Relaxed structures from a DFT study of one In atom on free-standing monolayer 1H-MoS2 with one Mo vacancy

They can include metastable forms and reference structures, such as a clean host or a free molecule. Learned potentials proposed many of the starting structures, and made any amorphous part.

A slab (InMo26S54, net moment 1 μB), relaxed in r2SCAN+rVV10:
81
Lattice="14.2758 8.2421 0 -14.2758 8.2421 0 0 0 17" pbc="T T F"
S 3.121 1.806 5.825
S 0 1.926 5.823
S 1.577 4.642 5.832
S 4.736 4.579 5.838
S -12.543 7.25 5.788
S -9.451 7.298 5.831
S -6.327 7.318 5.841
S -3.17 7.346 5.847
S -0.012 7.363 5.844
S 3.16 7.353 5.846
S -7.948 10.076 5.839
S 6.372 12.801 5.839
S -4.749 4.564 5.852
S -1.598 4.601 5.854
S 7.911 4.583 5.86
S 6.333 7.323 5.859
S 9.503 7.327 5.896
S 11.122 10.048 5.892
S -4.771 10.081 5.856
S -1.593 10.106 5.863
S 1.563 10.105 5.857
S 4.766 10.07 5.851
S 7.939 10.061 5.865
S -3.196 12.831 5.902
S 3.204 12.798 5.853
S -0.014 12.898 5.906
S 12.736 7.369 6.041
Mo 4.72 2.739 7.382
Mo -1.582 2.773 7.429
Mo 1.507 2.791 7.359
Mo -9.476 5.475 7.396
Mo -6.333 5.487 7.403
Mo -3.18 5.517 7.404
Mo -0.009 5.535 7.398
Mo 3.164 5.518 7.397
Mo 6.315 5.486 7.41
Mo 9.471 5.495 7.441
Mo -11.081 8.175 7.352
Mo -7.909 8.241 7.395
Mo -4.761 8.245 7.406
Mo 4.749 8.246 7.409
Mo 7.903 8.24 7.432
Mo -1.59 8.265 7.412
Mo 1.572 8.267 7.406
Mo -6.37 10.989 7.408
Mo -3.191 10.976 7.427
Mo -0.016 11.019 7.428
Mo 3.181 10.978 7.408
Mo 6.354 10.985 7.412
Mo 9.52 10.983 7.425
Mo 1.656 13.761 7.422
Mo 11.075 8.228 7.479
Mo -1.645 13.782 7.473
S 3.102 1.794 8.898
S -0.009 1.91 8.944
S 1.574 4.609 8.943
S -12.601 7.287 8.937
S -9.485 7.315 8.938
S -3.165 1.851 8.995
S -7.909 4.572 8.967
S -4.753 4.585 8.967
S -1.594 4.625 8.958
S 4.721 4.559 8.954
S 7.879 4.564 8.978
S -6.339 7.321 8.959
S -3.175 7.34 8.966
S -0.006 7.35 8.966
S 3.157 7.34 8.961
S 6.31 7.314 8.975
S 9.457 7.319 9.009
S -7.971 10.072 8.951
S -4.791 10.062 8.969
S -1.593 10.083 8.983
S 1.579 10.09 8.97
S 4.763 10.07 8.968
S 7.924 10.075 8.982
S -3.244 12.785 8.993
S 3.224 12.798 8.957
S 0.022 12.869 8.98
S 12.638 7.317 9.078
In -1.762 13.916 11.212

A slab (InMo26S54, net moment 1 μB), relaxed in r2SCAN+rVV10:
81
Lattice="14.2758 8.2421 0 -14.2758 8.2421 0 0 0 17" pbc="T T F"
S -7.894 4.559 5.814
S -4.735 4.569 5.842
S 4.731 4.567 5.841
S 7.895 4.564 5.817
S -9.486 7.311 5.823
S -6.333 7.313 5.822
S -3.168 7.327 5.834
S -0.002 7.328 5.842
S 3.166 7.325 5.837
S 6.334 7.311 5.826
S 9.495 7.318 5.832
S -7.966 10.072 5.828
S -4.784 10.062 5.817
S -1.591 10.081 5.812
S 1.586 10.079 5.813
S 4.782 10.056 5.819
S 7.96 10.068 5.833
S -3.236 12.783 5.802
S 3.24 12.771 5.798
S -0.002 12.87 5.788
S -1.687 15.502 5.785
S 1.717 15.477 5.758
S -3.123 1.814 5.882
S 3.107 1.807 5.879
S -1.58 4.573 5.889
S 1.574 4.58 5.886
S 0.001 1.718 6.066
Mo -1.665 13.769 7.321
Mo 1.664 13.755 7.308
Mo -4.739 2.742 7.408
Mo 4.73 2.739 7.403
Mo -6.331 5.483 7.387
Mo -3.184 5.515 7.41
Mo -0.002 5.527 7.43
Mo 3.181 5.511 7.411
Mo 6.328 5.481 7.388
Mo -11.081 8.185 7.401
Mo -7.913 8.234 7.377
Mo -4.762 8.241 7.382
Mo 4.761 8.239 7.385
Mo 7.913 8.232 7.383
Mo 11.084 8.208 7.412
Mo -1.586 8.261 7.387
Mo 1.582 8.26 7.388
Mo -6.369 10.981 7.378
Mo -3.192 10.974 7.369
Mo -0.003 11.021 7.351
Mo 3.191 10.969 7.369
Mo 6.364 10.98 7.38
Mo -4.796 13.714 7.372
Mo 4.799 13.71 7.366
Mo -1.569 2.759 7.476
Mo 1.541 2.767 7.465
S -9.469 7.293 8.929
S -6.339 7.32 8.94
S 6.336 7.315 8.944
S 9.474 7.296 8.937
S -3.178 7.36 8.95
S -7.944 10.063 8.942
S -4.775 10.073 8.933
S -1.579 10.111 8.925
S 1.574 10.11 8.925
S 4.771 10.07 8.936
S 7.935 10.062 8.946
S -6.364 12.803 8.94
S -3.198 12.805 8.913
S 3.198 12.804 8.906
S 6.362 12.804 8.94
S 0.003 12.903 8.857
S -1.653 15.524 8.912
S 1.664 15.521 8.896
S -4.762 4.58 8.96
S -1.607 4.636 8.984
S 1.6 4.636 8.984
S 4.757 4.572 8.96
S -0.002 7.375 8.962
S 3.174 7.357 8.951
S -11.12 10.031 8.967
S 11.099 10.042 8.984
S -0.005 1.891 9.098
In -0.006 3.542 11.243

A slab (InMo26S54, net moment 1 μB), relaxed in r2SCAN+rVV10:
81
Lattice="14.2758 8.2421 0 -14.2758 8.2421 0 0 0 17" pbc="T T F"
S 3.108 1.807 6.036
S -7.9 4.561 5.981
S -4.738 4.56 6.01
S 1.575 4.595 6.031
S 4.738 4.567 5.996
S 7.915 4.577 5.996
S -9.469 7.31 5.991
S -6.327 7.315 5.983
S -3.164 7.334 5.993
S -0.006 7.337 5.998
S 3.163 7.335 5.989
S 6.34 7.314 5.992
S 9.519 7.33 6.045
S -7.956 10.078 5.99
S -4.773 10.074 5.988
S -1.586 10.096 5.994
S 1.571 10.091 5.988
S 4.777 10.062 5.982
S 7.958 10.066 6.01
S -3.2 12.816 6.023
S 3.215 12.783 5.988
S -0.01 12.89 6.028
S 1.712 15.494 5.998
S -3.129 1.807 6.089
S -1.587 4.57 6.05
S 0.001 1.778 6.224
S -1.567 15.577 6.187
Mo -9.475 5.47 7.542
Mo -6.332 5.486 7.549
Mo -7.902 8.239 7.541
Mo -4.758 8.244 7.543
Mo 4.757 8.239 7.543
Mo 1.579 8.261 7.547
Mo -6.365 10.985 7.547
Mo 3.189 10.964 7.54
Mo 6.358 10.982 7.548
Mo 1.659 13.732 7.545
Mo -4.752 2.744 7.593
Mo 4.732 2.74 7.56
Mo 1.537 2.796 7.618
Mo -3.181 5.521 7.568
Mo -0.003 5.532 7.583
Mo 3.177 5.517 7.559
Mo 6.326 5.482 7.553
Mo 9.481 5.477 7.578
Mo -11.062 8.188 7.554
Mo 7.903 8.235 7.566
Mo -1.585 8.263 7.552
Mo -3.19 10.973 7.555
Mo -0.006 11.017 7.554
Mo -1.659 13.755 7.602
Mo -1.59 2.781 7.667
Mo 11.068 8.229 7.658
S -7.909 4.565 9.109
S -4.762 4.594 9.127
S 4.745 4.572 9.115
S 7.895 4.558 9.119
S 1.602 4.656 9.139
S -9.45 7.302 9.095
S -6.33 7.322 9.102
S 6.317 7.312 9.112
S 9.432 7.3 9.149
S -3.174 7.358 9.112
S -0.001 7.368 9.12
S 3.169 7.351 9.106
S -11.124 10.039 9.119
S -7.945 10.068 9.105
S -4.781 10.064 9.105
S -1.585 10.091 9.111
S 1.582 10.09 9.103
S 4.769 10.062 9.102
S 7.917 10.068 9.126
S -3.23 12.77 9.132
S 3.226 12.775 9.093
S 0.017 12.865 9.107
S -1.608 4.666 9.154
S -12.503 7.219 9.158
S 11.079 10.083 9.195
S -0.002 2.096 9.319
S 12.467 7.2 9.294
In -14.259 8.232 11.019

A slab (InMo26S54, net moment 1 μB), relaxed in r2SCAN+rVV10:
81
Lattice="14.2758 8.2421 0 -14.2758 8.2421 0 0 0 17" pbc="T T F"
S -0.001 2.013 6.905
S -7.904 4.563 6.941
S -4.753 4.577 6.943
S -1.601 4.65 6.933
S 4.752 4.578 6.941
S 7.904 4.563 6.942
S 1.599 4.65 6.932
S 12.531 7.237 6.906
S -9.45 7.303 6.93
S -6.328 7.316 6.941
S -3.175 7.345 6.942
S 3.173 7.347 6.938
S 6.327 7.317 6.94
S 9.449 7.302 6.934
S -0.002 7.357 6.942
S -7.935 10.068 6.942
S -4.776 10.061 6.942
S -1.591 10.079 6.942
S 1.587 10.081 6.94
S 4.775 10.062 6.939
S 7.935 10.068 6.942
S -3.229 12.773 6.933
S 3.227 12.775 6.928
S 1.74 15.477 6.9
S -3.166 1.827 6.964
S 3.164 1.827 6.96
S -0.003 12.832 6.961
In -0.001 0.001 8.502
Mo -4.762 2.748 8.503
Mo 4.76 2.748 8.5
Mo -1.609 2.861 8.502
Mo 1.608 2.859 8.501
Mo -9.481 5.473 8.499
Mo -6.33 5.488 8.502
Mo -3.18 5.524 8.503
Mo -0.001 5.538 8.5
Mo 3.179 5.526 8.5
Mo 6.329 5.489 8.502
Mo 9.479 5.473 8.503
Mo -10.997 8.204 8.498
Mo -7.902 8.231 8.501
Mo -4.76 8.241 8.503
Mo 4.758 8.241 8.5
Mo 7.9 8.232 8.502
Mo 10.994 8.205 8.504
Mo -1.59 8.258 8.502
Mo 1.589 8.259 8.499
Mo -6.359 10.979 8.502
Mo -3.197 10.968 8.503
Mo -0.002 10.988 8.499
Mo 3.195 10.97 8.499
Mo 6.357 10.978 8.501
Mo -1.675 13.662 8.501
Mo 1.673 13.662 8.497
S -3.166 1.828 10.042
S 3.164 1.826 10.039
S 0 12.831 10.037
S -0.001 2.015 10.098
S -4.754 4.578 10.063
S 4.751 4.578 10.059
S 7.903 4.563 10.062
S -1.599 4.651 10.071
S 1.6 4.65 10.068
S 12.531 7.236 10.1
S -9.452 7.302 10.068
S -6.329 7.316 10.063
S -3.174 7.346 10.063
S 3.172 7.347 10.061
S 6.326 7.317 10.062
S 9.447 7.302 10.072
S 0.001 7.357 10.059
S -7.937 10.068 10.06
S -4.777 10.062 10.064
S -1.588 10.079 10.061
S 1.588 10.081 10.058
S 4.774 10.063 10.06
S 7.933 10.068 10.061
S -3.228 12.774 10.072
S 3.226 12.775 10.068
S 6.369 12.805 10.06
S 1.74 15.477 10.095
